Relaxed structures: Fm-3m HfN(100) on F-43m NbRuSb(100)

4 cells of HfN(100) on 2 of NbRuSb(100), with [01-1] along [001]; the film is strained by −3.7% and −3.7% in the plane and +1.3% along its normal. The learned potential PET-MAD placed the film on the substrate, for up to three pairs of terminations. DFT then relaxed up to 6 Å on each side of the interface, with the rest of the substrate held and the rest of the film rigid, and the same atoms of each slab alone.

The interface (24 Hf, 24 N, 16 Nb, 16 Ru and 16 Sb atoms), relaxed in r2SCAN+rVV10:
96
Lattice="4.3486 4.3486 0 -4.3486 4.3486 0 0 0 51.2" pbc="T T F"
Ru 2.177 4.357 6.811
Sb -4.099 4.355 7.84
Sb -0.246 4.354 7.838
Nb 2.177 2.331 8.127
Nb 2.175 6.369 8.128
Ru 0.002 2.178 9.55
Ru 0.001 6.526 9.551
Sb 2.177 2.184 11.102
Nb -4.333 4.349 11.051
Nb -0.014 4.35 11.052
Sb 2.178 6.516 11.102
Ru -2.174 4.349 12.602
Ru 2.174 4.349 12.602
Sb 0 0 14.14
Nb -2.174 2.174 14.14
Nb 2.174 2.174 14.14
Sb 0 4.349 14.14
Ru 0 2.174 15.677
Ru 0 6.523 15.677
Nb 0 0 17.215
Sb -2.174 2.174 17.215
Sb 2.174 2.174 17.215
Nb 0 4.349 17.215
Ru -2.174 4.349 18.752
Ru 2.174 4.349 18.752
Sb 0 0 20.29
Nb -2.174 2.174 20.29
Nb 2.174 2.174 20.29
Sb 0 4.349 20.29
Ru 0 2.174 21.827
Ru 0 6.523 21.827
Nb 0 0 23.365
Sb -2.174 2.174 23.365
Sb 2.174 2.174 23.365
Nb 0 4.349 23.365
Ru -2.174 4.349 24.902
Ru 2.174 4.349 24.902
Sb 0.001 4.348 26.407
Sb 4.347 4.348 26.407
Nb 2.173 2.183 26.468
Nb 2.173 6.514 26.468
Ru -0.002 2.174 27.973
Ru -0.002 6.522 27.973
Nb -4.219 4.348 29.4
Nb -0.135 4.348 29.4
Sb 2.172 2.39 29.642
Sb 2.172 6.305 29.642
Ru -2.178 4.347 30.87
Hf 2.169 2.17 32.648
Hf 2.169 6.524 32.648
Hf 0.019 4.347 32.679
Hf 4.319 4.347 32.678
N -0.005 2.173 32.932
N 2.169 4.347 32.885
N -0.005 6.521 32.932
N -2.18 4.347 32.972
N 2.169 2.174 34.996
N -0.004 4.347 35
N 4.342 4.347 35
N 2.169 6.52 34.996
Hf -0.006 2.173 35.163
Hf -2.18 4.347 35.157
Hf 2.169 4.347 35.165
Hf -0.005 6.521 35.163
Hf 2.169 2.174 37.362
Hf -0.006 4.347 37.359
Hf 4.343 4.347 37.359
Hf 2.169 6.52 37.362
N -0.006 2.173 37.5
N -2.18 4.347 37.483
N 2.169 4.347 37.497
N -0.006 6.521 37.5
Hf -0.005 2.173 39.72
N 2.169 2.173 39.72
Hf -2.18 4.347 39.72
N -0.005 4.347 39.72
Hf 2.169 4.347 39.72
N 4.343 4.347 39.72
Hf -0.005 6.521 39.72
N 2.169 6.521 39.72
N -0.004 2.172 42.006
Hf 2.169 2.172 42.003
N -2.178 4.347 42.006
Hf -0.005 4.347 42.003
N 2.17 4.347 42.006
Hf 4.344 4.347 42.003
N -0.004 6.521 42.006
Hf 2.169 6.521 42.003
Hf -0.002 2.174 44.185
Hf -2.176 4.348 44.185
Hf 2.172 4.348 44.185
Hf -0.002 6.522 44.185
N 2.172 2.174 44.429
N -0.002 4.348 44.429
N 4.346 4.348 44.429
N 2.172 6.522 44.429

The strained slab of Fm-3m HfN(100) alone (24 Hf and 24 N atoms), relaxed in r2SCAN+rVV10:
48
Lattice="4.3486 4.3486 0 -4.3486 4.3486 0 0 0 25.6" pbc="T T F"
N -0.005 2.173 6.983
N -2.18 4.347 6.983
N 2.169 4.347 6.983
N -0.006 6.521 6.983
Hf 2.169 2.173 7.19
Hf -0.005 4.347 7.19
Hf 4.343 4.347 7.19
Hf 2.169 6.521 7.19
N 2.169 2.173 9.349
N -0.005 4.347 9.349
N 4.343 4.347 9.349
N 2.169 6.522 9.349
Hf -0.006 2.173 9.398
Hf -2.18 4.347 9.398
Hf 2.169 4.347 9.398
Hf -0.005 6.522 9.398
Hf 2.169 2.173 11.62
Hf -0.006 4.347 11.62
Hf 4.343 4.347 11.62
Hf 2.169 6.522 11.62
N -0.006 2.173 11.692
N -2.18 4.347 11.692
N 2.169 4.347 11.692
N -0.006 6.522 11.692
Hf -0.005 2.173 13.938
N 2.169 2.173 13.938
Hf -2.18 4.348 13.938
N -0.005 4.348 13.938
Hf 2.169 4.348 13.938
N 4.343 4.348 13.938
Hf -0.005 6.522 13.938
N 2.169 6.522 13.938
N -0.004 2.173 16.225
Hf 2.169 2.173 16.221
N -2.178 4.347 16.225
Hf -0.005 4.347 16.221
N 2.17 4.347 16.225
Hf 4.344 4.347 16.221
N -0.004 6.522 16.225
Hf 2.169 6.521 16.221
Hf -0.002 2.174 18.403
Hf -2.176 4.349 18.403
Hf 2.172 4.349 18.403
Hf -0.002 6.523 18.403
N 2.172 2.174 18.647
N -0.002 4.348 18.647
N 4.346 4.348 18.647
N 2.172 6.523 18.647
